Relaxed surfaces of V2Ni4Cu3 (C2/m)

Miller indices refer to the conventional cell with roughly a = 4.3 Å, b = 7.6 Å, c = 12.4 Å, beta = 90.0°. A slab's termination, or an adsorbate's site, needn't be the most stable one. Unless it was free, the lattice is the bulk crystal's, which may come from another functional.

A (001) slab (12 Cu, 16 Ni and 8 V atoms), relaxed in RPBE:
36
Lattice="4.4375 0 0 -0.0039 7.6818 0 0 0 25.0602" pbc="T T F"
Cu 1.885 0.709 7.3
Cu 4.106 1.987 7.3
Cu 1.885 3.268 7.306
Cu 4.102 4.55 7.3
Cu 1.886 5.828 7.3
Cu 4.102 7.109 7.306
Ni 3.356 0.704 9.435
V 1.17 2.028 9.436
Ni 3.367 3.257 9.435
Ni 1.135 4.544 9.435
V 3.387 5.869 9.436
Ni 1.147 7.097 9.435
V 0.362 0.626 11.497
Ni 2.586 1.91 11.483
Ni 0.36 3.194 11.483
V 2.578 4.467 11.497
Ni 0.365 5.751 11.483
Ni 2.577 7.034 11.483
Ni 1.857 0.647 13.577
Ni 4.069 1.931 13.577
V 1.855 3.215 13.564
Ni 4.074 4.488 13.577
Ni 1.848 5.772 13.577
V 4.072 7.056 13.564
Ni 3.287 0.584 15.625
V 1.046 1.813 15.624
Ni 3.299 3.137 15.625
Ni 1.066 4.425 15.625
V 3.263 5.654 15.624
Ni 1.078 6.978 15.625
Cu 0.332 0.573 17.755
Cu 2.548 1.854 17.76
Cu 0.332 3.132 17.76
Cu 2.548 4.414 17.755
Cu 0.327 5.694 17.76
Cu 2.549 6.973 17.76

A (001) slab with H added as an adsorbate (24 Cu, 1 H, 32 Ni and 16 V atoms), relaxed in RPBE with the first 36 atoms held:
73
Lattice="4.4336 7.6818 0 -4.4415 7.6818 0 0 0 25.0602" pbc="T T F"
Cu -0.331 1.987 6.05
Cu 1.885 3.268 6.056
Cu -0.336 4.55 6.05
Cu -2.552 5.828 6.05
Cu 1.886 5.828 6.05
Cu -0.336 7.109 6.056
Cu 4.102 7.109 6.056
Cu -2.556 8.391 6.05
Cu 1.881 8.391 6.05
Cu -0.335 9.669 6.05
Cu 1.881 10.95 6.056
Cu -0.34 12.232 6.05
V 1.17 2.028 8.186
Ni -1.07 3.257 8.185
Ni 1.135 4.544 8.185
V -1.05 5.869 8.186
V 3.387 5.869 8.186
Ni -3.291 7.097 8.185
Ni 1.147 7.097 8.185
Ni -1.086 8.385 8.185
Ni 3.352 8.385 8.185
V 1.166 9.71 8.186
Ni -1.074 10.938 8.185
Ni 1.131 12.226 8.185
V 0.362 0.626 10.247
Ni 0.36 3.194 10.233
V -1.859 4.467 10.247
V 2.578 4.467 10.247
Ni 0.365 5.751 10.233
Ni -1.861 7.034 10.233
Ni 2.577 7.034 10.233
V 0.358 8.308 10.247
Ni -1.856 9.592 10.233
Ni 2.582 9.592 10.233
Ni 0.356 10.875 10.233
Ni 0.361 13.433 10.233
Ni -0.374 1.93 12.319
V 1.86 3.222 12.308
Ni -0.364 4.487 12.329
Ni -2.587 5.774 12.333
Ni 1.849 5.774 12.331
V -0.36 7.053 12.312
V 4.073 7.057 12.316
Ni -2.583 8.324 12.319
Ni 1.854 8.332 12.333
Ni -0.373 9.612 12.329
V 1.847 10.9 12.312
Ni -0.367 12.172 12.331
V 1.057 1.832 14.302
Ni -1.13 3.14 14.377
Ni 1.072 4.429 14.39
V -1.165 5.658 14.381
V 3.271 5.669 14.382
Ni -3.355 6.992 14.387
Ni 1.08 6.988 14.379
Ni -1.157 8.275 14.377
Ni 3.292 8.277 14.387
V 1.041 9.506 14.381
Ni -1.143 10.826 14.39
Ni 1.069 12.114 14.379
Cu 0.334 0.58 16.498
Cu 0.335 3.143 16.515
Cu -1.884 4.411 16.506
Cu 2.564 4.444 16.508
Cu 0.338 5.699 16.519
Cu -1.872 6.956 16.505
Cu 2.549 6.988 16.515
Cu 0.321 8.259 16.506
Cu -1.888 9.545 16.515
Cu 2.518 9.543 16.506
Cu 0.324 10.827 16.519
Cu 0.334 13.385 16.515
H 1.063 1.842 17.451

A (001) slab with H added as an adsorbate (24 Cu, 1 H, 32 Ni and 16 V atoms), relaxed in RPBE with the first 36 atoms held:
73
Lattice="4.4336 7.6818 0 -4.4415 7.6818 0 0 0 25.0602" pbc="T T F"
Cu -0.331 1.987 6.05
Cu 1.885 3.268 6.056
Cu -0.336 4.55 6.05
Cu -2.552 5.828 6.05
Cu 1.886 5.828 6.05
Cu -0.336 7.109 6.056
Cu 4.102 7.109 6.056
Cu -2.556 8.391 6.05
Cu 1.881 8.391 6.05
Cu -0.335 9.669 6.05
Cu 1.881 10.95 6.056
Cu -0.34 12.232 6.05
V 1.17 2.028 8.186
Ni -1.07 3.257 8.185
Ni 1.135 4.544 8.185
V -1.05 5.869 8.186
V 3.387 5.869 8.186
Ni -3.291 7.097 8.185
Ni 1.147 7.097 8.185
Ni -1.086 8.385 8.185
Ni 3.352 8.385 8.185
V 1.166 9.71 8.186
Ni -1.074 10.938 8.185
Ni 1.131 12.226 8.185
V 0.362 0.626 10.247
Ni 0.36 3.194 10.233
V -1.859 4.467 10.247
V 2.578 4.467 10.247
Ni 0.365 5.751 10.233
Ni -1.861 7.034 10.233
Ni 2.577 7.034 10.233
V 0.358 8.308 10.247
Ni -1.856 9.592 10.233
Ni 2.582 9.592 10.233
Ni 0.356 10.875 10.233
Ni 0.361 13.433 10.233
Ni -0.372 1.934 12.329
V 1.858 3.22 12.307
Ni -0.368 4.49 12.324
Ni -2.588 5.777 12.329
Ni 1.851 5.777 12.326
V -0.362 7.057 12.315
V 4.074 7.059 12.315
Ni -2.581 8.328 12.329
Ni 1.856 8.333 12.328
Ni -0.369 9.61 12.324
V 1.851 10.9 12.315
Ni -0.365 12.175 12.326
V 1.054 1.827 14.34
Ni -1.113 3.134 14.406
Ni 1.073 4.436 14.36
V 3.258 5.646 14.389
V -1.166 5.655 14.377
Ni -3.36 6.977 14.376
Ni 1.074 6.985 14.377
Ni -1.171 8.287 14.405
Ni 3.282 8.265 14.376
V 1.039 9.503 14.376
Ni -1.138 10.831 14.36
Ni 1.07 12.108 14.377
Cu 0.316 0.549 16.465
Cu 0.338 3.142 16.55
Cu -1.885 4.417 16.507
Cu 2.537 4.397 16.543
Cu 0.317 5.709 16.508
Cu -1.895 6.974 16.515
Cu 2.537 6.965 16.512
Cu 0.325 8.261 16.507
Cu -1.891 9.548 16.55
Cu 2.545 9.533 16.515
Cu 0.342 10.813 16.508
Cu 0.319 13.364 16.512
H 1.783 3.091 17.526

A (001) slab with S added as an adsorbate (24 Cu, 32 Ni, 1 S and 16 V atoms), relaxed in RPBE with the first 36 atoms held:
73
Lattice="4.4336 7.6818 0 -4.4415 7.6818 0 0 0 25.0602" pbc="T T F"
Cu -0.331 1.987 6.05
Cu 1.885 3.268 6.056
Cu -0.336 4.55 6.05
Cu -2.552 5.828 6.05
Cu 1.886 5.828 6.05
Cu -0.336 7.109 6.056
Cu 4.102 7.109 6.056
Cu -2.556 8.391 6.05
Cu 1.881 8.391 6.05
Cu -0.335 9.669 6.05
Cu 1.881 10.95 6.056
Cu -0.34 12.232 6.05
V 1.17 2.028 8.186
Ni -1.07 3.257 8.185
Ni 1.135 4.544 8.185
V -1.05 5.869 8.186
V 3.387 5.869 8.186
Ni -3.291 7.097 8.185
Ni 1.147 7.097 8.185
Ni -1.086 8.385 8.185
Ni 3.352 8.385 8.185
V 1.166 9.71 8.186
Ni -1.074 10.938 8.185
Ni 1.131 12.226 8.185
V 0.362 0.626 10.247
Ni 0.36 3.194 10.233
V -1.859 4.467 10.247
V 2.578 4.467 10.247
Ni 0.365 5.751 10.233
Ni -1.861 7.034 10.233
Ni 2.577 7.034 10.233
V 0.358 8.308 10.247
Ni -1.856 9.592 10.233
Ni 2.582 9.592 10.233
Ni 0.356 10.875 10.233
Ni 0.361 13.433 10.233
Ni -0.374 1.931 12.327
V 1.86 3.224 12.314
Ni -0.366 4.488 12.325
Ni -2.587 5.775 12.33
Ni 1.848 5.773 12.329
V -0.363 7.055 12.314
V 4.075 7.062 12.312
Ni -2.584 8.326 12.327
Ni 1.853 8.334 12.33
Ni -0.373 9.611 12.325
V 1.848 10.899 12.315
Ni -0.368 12.171 12.329
V 1.055 1.831 14.324
Ni -1.123 3.145 14.38
Ni 1.061 4.425 14.39
V -1.17 5.661 14.377
V 3.263 5.657 14.378
Ni -3.365 6.988 14.378
Ni 1.078 6.985 14.369
Ni -1.158 8.284 14.379
Ni 3.291 8.267 14.379
V 1.044 9.503 14.377
Ni -1.142 10.816 14.389
Ni 1.066 12.112 14.369
Cu 0.3 0.524 16.521
Cu -1.897 4.427 16.497
Cu 2.556 4.431 16.496
Cu 0.322 5.715 16.51
Cu -1.882 6.966 16.494
Cu 2.532 6.966 16.505
Cu 0.339 8.257 16.497
Cu 2.53 9.54 16.494
Cu 0.344 10.823 16.51
Cu 0.322 13.361 16.505
Cu 0.313 3.181 16.567
Cu -1.845 9.547 16.566
S -3.395 9.493 18.199

A (001) slab with S added as an adsorbate (24 Cu, 32 Ni, 1 S and 16 V atoms), relaxed in RPBE with the first 36 atoms held:
73
Lattice="4.4336 7.6818 0 -4.4415 7.6818 0 0 0 25.0602" pbc="T T F"
Cu -0.331 1.987 6.05
Cu 1.885 3.268 6.056
Cu -0.336 4.55 6.05
Cu -2.552 5.828 6.05
Cu 1.886 5.828 6.05
Cu -0.336 7.109 6.056
Cu 4.102 7.109 6.056
Cu -2.556 8.391 6.05
Cu 1.881 8.391 6.05
Cu -0.335 9.669 6.05
Cu 1.881 10.95 6.056
Cu -0.34 12.232 6.05
V 1.17 2.028 8.186
Ni -1.07 3.257 8.185
Ni 1.135 4.544 8.185
V -1.05 5.869 8.186
V 3.387 5.869 8.186
Ni -3.291 7.097 8.185
Ni 1.147 7.097 8.185
Ni -1.086 8.385 8.185
Ni 3.352 8.385 8.185
V 1.166 9.71 8.186
Ni -1.074 10.938 8.185
Ni 1.131 12.226 8.185
V 0.362 0.626 10.247
Ni 0.36 3.194 10.233
V -1.859 4.467 10.247
V 2.578 4.467 10.247
Ni 0.365 5.751 10.233
Ni -1.861 7.034 10.233
Ni 2.577 7.034 10.233
V 0.358 8.308 10.247
Ni -1.856 9.592 10.233
Ni 2.582 9.592 10.233
Ni 0.356 10.875 10.233
Ni 0.361 13.433 10.233
Ni -0.36 1.931 12.325
Ni -0.361 4.484 12.314
Ni -2.592 5.77 12.323
Ni 1.85 5.772 12.331
V -0.362 7.063 12.307
V 4.07 7.057 12.313
Ni -2.58 8.326 12.328
Ni 1.854 8.327 12.336
Ni -0.37 9.614 12.332
V -2.581 10.895 12.314
V 1.853 10.903 12.32
Ni -0.365 12.172 12.34
V -1.159 5.656 14.317
Ni -1.133 3.145 14.374
Ni 1.06 4.409 14.364
V 3.26 5.658 14.376
Ni -3.35 6.972 14.375
Ni 1.077 6.966 14.401
Ni -1.146 8.259 14.387
Ni 3.293 8.277 14.376
V -3.392 9.497 14.382
V 1.05 9.501 14.375
Ni -1.15 10.823 14.38
Ni 1.078 12.106 14.403
Cu -1.976 4.413 16.52
Cu 2.547 4.427 16.5
Cu 0.377 5.776 16.53
Cu -1.895 6.992 16.487
Cu 2.57 7.013 16.508
Cu -4.102 8.255 16.503
Cu 0.334 8.295 16.509
Cu -1.896 9.537 16.511
Cu 2.541 9.545 16.5
Cu 0.292 10.818 16.514
Cu 0.288 13.394 16.508
Cu 0.339 3.122 16.609
S -0.502 4.572 18.185
